Relaxed structures: I41/amd Sn(101) on P63/mmc Ti(10-11)

4 cells of Sn(101) on 5 of Ti(10-11), with [1-3-1] along [4-51-3]; the film is strained by +3.5% and −3.6% in the plane and +0.6% along its normal. The learned potential PET-MAD placed the film on the substrate, for up to three pairs of terminations. DFT then relaxed up to 6 Å on each side of the interface, with the rest of the substrate held and the rest of the film rigid, and the same atoms of each slab alone.

The interface (Sn40Ti60), relaxed in r2SCAN+rVV10:
100
Lattice="-7.325 -5.2863 0 7.325 -5.2863 0 0 0 38.4" pbc="T T F"
Ti -5.869 -5.401 6.645
Ti -2.938 -5.401 6.645
Ti -0.009 -5.4 6.645
Ti 2.922 -5.401 6.645
Ti 5.852 -5.401 6.645
Ti -1.476 -7.837 7.031
Ti 1.454 -7.837 7.031
Ti -2.941 -2.551 7.031
Ti -0.011 -2.551 7.031
Ti 2.919 -2.551 7.031
Ti 0.001 -9.565 8.672
Ti -4.394 -4.278 8.672
Ti -1.464 -4.278 8.672
Ti 1.466 -4.278 8.672
Ti 4.396 -4.278 8.672
Ti -2.934 -6.689 9.104
Ti -0.004 -6.689 9.104
Ti 2.926 -6.689 9.104
Ti -1.469 -1.403 9.104
Ti 1.461 -1.403 9.104
Ti -1.466 -8.329 10.938
Ti 1.464 -8.329 10.938
Ti -2.931 -3.043 10.938
Ti -0.001 -3.043 10.938
Ti 2.929 -3.043 10.938
Ti -4.395 -5.483 11.307
Ti -1.465 -5.483 11.307
Ti 1.465 -5.483 11.307
Ti 4.395 -5.483 11.307
Ti 0 -0.197 11.307
Ti -2.93 -7.111 13.162
Ti 0 -7.111 13.162
Ti 2.93 -7.111 13.162
Ti -1.465 -1.825 13.162
Ti 1.465 -1.825 13.162
Ti -5.87 -4.256 13.528
Ti -2.962 -4.261 13.536
Ti -0.04 -4.278 13.527
Ti 2.898 -4.284 13.508
Ti 5.853 -4.268 13.534
Ti 1.455 -5.922 15.398
Ti 4.409 -5.892 15.36
Ti 0.067 -0.552 15.427
Ti -1.484 -5.858 15.459
Ti -4.396 -5.839 15.504
Ti 1.409 -3.072 15.648
Ti -2.999 -8.312 15.684
Ti -1.561 -3.022 15.718
Ti -0.063 -8.297 15.753
Ti 2.828 -8.32 15.794
Ti 2.933 -4.732 17.436
Ti 5.807 -4.71 17.477
Ti -0.044 -4.633 17.53
Ti -2.904 -4.584 17.707
Ti -5.862 -4.692 17.786
Ti -1.915 -7.219 17.933
Ti 4.081 -7.096 17.938
Ti 2.472 -2.036 17.882
Ti -0.332 -1.853 17.881
Ti 1.106 -7.097 17.999
Sn 1.59 -4.056 19.839
Sn -0.33 -8.847 19.907
Sn 4.381 -4.97 19.951
Sn 2.704 -8.343 20.121
Sn -3.72 -6.103 20.073
Sn -1.639 -2.936 20.136
Sn -0.761 -5.792 20.151
Sn 0.729 -1.037 20.429
Sn -0.563 -7.404 22.591
Sn -4.19 -4.551 22.638
Sn 4.745 -5.856 22.717
Sn 1.41 -3.334 22.663
Sn -1.553 -3.336 23.17
Sn 0.252 -10.228 23.342
Sn -3.376 -7.358 23.554
Sn 1.917 -6.078 23.596
Sn 2.695 -8.401 25.365
Sn -0.968 -5.758 25.365
Sn 4.526 -4.436 25.365
Sn 0.863 -1.793 25.365
Sn -0.181 -8.546 26.303
Sn -3.844 -5.903 26.303
Sn 1.65 -4.581 26.303
Sn -2.012 -1.938 26.303
Sn -3.272 -8.2 28.169
Sn 2.222 -6.879 28.169
Sn -6.934 -5.557 28.169
Sn -1.44 -4.236 28.169
Sn -0.655 -7.022 29.16
Sn 4.839 -5.701 29.16
Sn -4.317 -4.379 29.16
Sn 1.177 -3.058 29.16
Sn -0.003 -9.482 30.944
Sn -3.666 -6.839 30.944
Sn 1.828 -5.517 30.944
Sn -1.835 -2.874 30.944
Sn 2.598 -8.236 31.849
Sn -1.064 -5.593 31.849
Sn 4.43 -4.272 31.849
Sn 0.767 -1.629 31.849

The strained slab of I41/amd Sn(101) alone (Sn40), relaxed in r2SCAN+rVV10:
40
Lattice="-7.325 -5.2863 0 7.325 -5.2863 0 0 0 25.6" pbc="T T F"
Sn -0.386 -7.707 6.763
Sn 4.578 -5.547 6.809
Sn -4.049 -5.064 6.762
Sn 0.915 -2.905 6.811
Sn -3.481 -8.058 7.572
Sn -7.142 -5.415 7.572
Sn 2.489 -7.521 7.683
Sn -1.175 -4.878 7.683
Sn -0.67 -7.228 9.703
Sn 4.835 -5.891 9.72
Sn -4.333 -4.585 9.703
Sn 1.172 -3.249 9.721
Sn 1.912 -5.983 10.5
Sn -1.752 -3.34 10.501
Sn 0.14 -9.963 10.579
Sn -3.523 -7.32 10.579
Sn 2.608 -8.321 12.418
Sn -1.054 -5.677 12.418
Sn 4.439 -4.356 12.418
Sn 0.777 -1.713 12.418
Sn -0.267 -8.466 13.355
Sn -3.93 -5.823 13.355
Sn 1.564 -4.501 13.355
Sn -2.099 -1.858 13.355
Sn -3.358 -8.12 15.221
Sn 2.136 -6.798 15.221
Sn -7.021 -5.477 15.221
Sn -1.527 -4.155 15.221
Sn -0.741 -6.942 16.213
Sn 4.753 -5.62 16.213
Sn -4.404 -4.299 16.213
Sn 1.09 -2.977 16.213
Sn -0.09 -9.402 17.997
Sn -3.752 -6.759 17.997
Sn 1.741 -5.437 17.997
Sn -1.921 -2.794 17.997
Sn 2.512 -8.156 18.901
Sn -1.151 -5.513 18.901
Sn 4.343 -4.191 18.901
Sn 0.681 -1.548 18.901
